Relaxed surfaces of Cu3AsTe4 (I-42m)

Miller indices refer to the conventional cell with roughly a = 6.0 Å, c = 11.9 Å. A slab's termination, or an adsorbate's site, needn't be the most stable one. Unless it was free, the lattice is the bulk crystal's, which may come from another functional.

A (110) slab (2 As, 6 Cu and 8 Te atoms), relaxed in RPBE with the first 8 atoms held:
16
Lattice="7.4451 0 0 -2.4123 7.0435 0 0 0 20.8373" pbc="T T F"
Te -1.115 6.117 9.209
Cu 3.723 0 9.294
Cu -1.206 3.522 9.294
Te 3.813 2.595 9.379
As 0 0 11.458
Te 0.011 2.756 11.458
Cu 2.516 3.522 11.458
Te 2.428 6.14 11.458
Te 0.009 2.777 7.1
As 2.61 3.455 7.11
Te 2.409 6.135 7.1
Cu 7.032 0.295 7.706
Cu 3.376 0.279 13.14
Cu 5.863 3.759 13.14
Te 3.657 2.707 13.644
Te -1.238 6.204 13.707

A (110) slab (2 As, 6 Cu and 8 Te atoms), relaxed in RPBE with the first 8 atoms held:
16
Lattice="7.4451 0 0 -2.4123 7.0435 0 0 0 20.8373" pbc="T T F"
Te 3.657 2.707 5.944
Te -1.238 6.204 5.88
Cu 3.376 0.279 6.447
Cu 5.863 3.759 6.447
As 0 0 8.129
Te 0.011 2.756 8.129
Cu 2.516 3.522 8.129
Te 2.428 6.14 8.129
Cu 3.76 0.012 10.336
Te 3.736 2.65 10.257
Cu 6.24 3.483 10.336
Te -1.089 6.098 10.356
Cu 7.059 0.276 11.867
Te -0.017 2.759 12.531
As 2.577 3.478 12.534
Te 2.417 6.166 12.531

A (110) slab with H added as an adsorbate (2 As, 6 Cu, 1 H and 8 Te atoms), relaxed in RPBE with the first 8 atoms held:
17
Lattice="7.4451 0 0 -2.4123 7.0435 0 0 0 20.8373" pbc="T T F"
Te 0.009 2.777 5.85
As 2.61 3.455 5.86
Te 2.409 6.135 5.85
Cu 7.032 0.295 6.456
Cu 3.723 0 8.044
Cu -1.206 3.522 8.044
Te -1.115 6.117 7.959
Te 3.813 2.595 8.129
As 7.422 0.016 10.24
Te 0.092 2.784 10.197
Te 2.429 6.054 10.197
Cu 2.604 3.459 10.325
Cu 3.349 0.086 11.926
Cu 6.037 3.847 11.926
Te 3.919 2.519 12.408
Te -1.346 6.282 12.564
H 2.937 3.221 13.588

A (110) slab with H added as an adsorbate (2 As, 6 Cu, 1 H and 8 Te atoms), relaxed in RPBE with the first 8 atoms held:
17
Lattice="7.4451 0 0 -2.4123 7.0435 0 0 0 20.8373" pbc="T T F"
Te 0.009 2.777 5.85
As 2.61 3.455 5.86
Te 2.409 6.135 5.85
Cu 7.032 0.295 6.456
Cu 3.723 0 8.044
Cu -1.206 3.522 8.044
Te -1.115 6.117 7.959
Te 3.813 2.595 8.129
As 7.405 0.064 10.16
Te 0.096 2.823 10.201
Te 2.454 5.991 10.159
Cu 2.653 3.379 10.404
Cu 3.407 0.294 11.736
Cu 5.884 3.857 11.812
H 4.664 1.195 12.291
Te -1.257 6.32 12.377
Te 3.774 2.735 12.702

A (110) slab with CO added as an adsorbate (2 As, 1 C, 6 Cu, 1 O and 8 Te atoms), relaxed in RPBE with the first 8 atoms held:
18
Lattice="7.4451 0 0 -2.4123 7.0435 0 0 0 20.8373" pbc="T T F"
Te 0.009 2.777 5.85
As 2.61 3.455 5.86
Te 2.409 6.135 5.85
Cu 7.032 0.295 6.456
Cu 3.723 0 8.044
Cu -1.206 3.522 8.044
Te -1.115 6.117 7.959
Te 3.813 2.595 8.129
Te 0.065 2.802 10.195
Te 2.438 6.03 10.158
As -2.411 7.04 10.191
Cu 2.584 3.427 10.336
Cu 3.437 0.266 11.83
Te 3.967 2.649 12.327
Cu -1.048 3.553 12.447
Te -1.18 6.195 12.381
C -0.182 3.081 14.041
O 0.294 2.769 15.038

A (110) slab with CO added as an adsorbate (2 As, 1 C, 6 Cu, 1 O and 8 Te atoms), relaxed in RPBE with the first 8 atoms held:
18
Lattice="7.4451 0 0 -2.4123 7.0435 0 0 0 20.8373" pbc="T T F"
Te 3.657 2.707 5.944
Te -1.238 6.204 5.88
Cu 3.376 0.279 6.447
Cu 5.863 3.759 6.447
As 0 0 8.129
Te 0.011 2.756 8.129
Cu 2.516 3.522 8.129
Te 2.428 6.14 8.129
Cu 3.721 0.019 10.298
Te 3.733 2.654 10.279
Cu 6.222 3.517 10.299
Te -1.117 6.119 10.351
Cu 7.382 0.044 12.444
Te -0.022 2.742 12.468
As 2.539 3.507 12.548
Te 2.431 6.177 12.466
C -1.688 6.516 14.053
O -1.34 6.24 15.111

A (110) slab (2 As, 6 Cu and 8 Te atoms), relaxed in RPBE with the first 8 atoms held:
16
Lattice="7.4451 0 0 -2.4123 7.0435 0 0 0 20.8373" pbc="T T F"
Te 0.009 2.777 5.85
As 2.61 3.455 5.86
Te 2.409 6.135 5.85
Cu 7.032 0.295 6.456
Cu 3.723 0 8.044
Cu -1.206 3.522 8.044
Te -1.115 6.117 7.959
Te 3.813 2.595 8.129
As 7.436 0.003 10.194
Te 0.134 2.782 10.153
Te 2.442 6.009 10.152
Cu 2.665 3.412 10.423
Cu 3.421 0.21 11.814
Cu 5.933 3.734 11.812
Te -1.218 6.186 12.396
Te 3.84 2.569 12.527
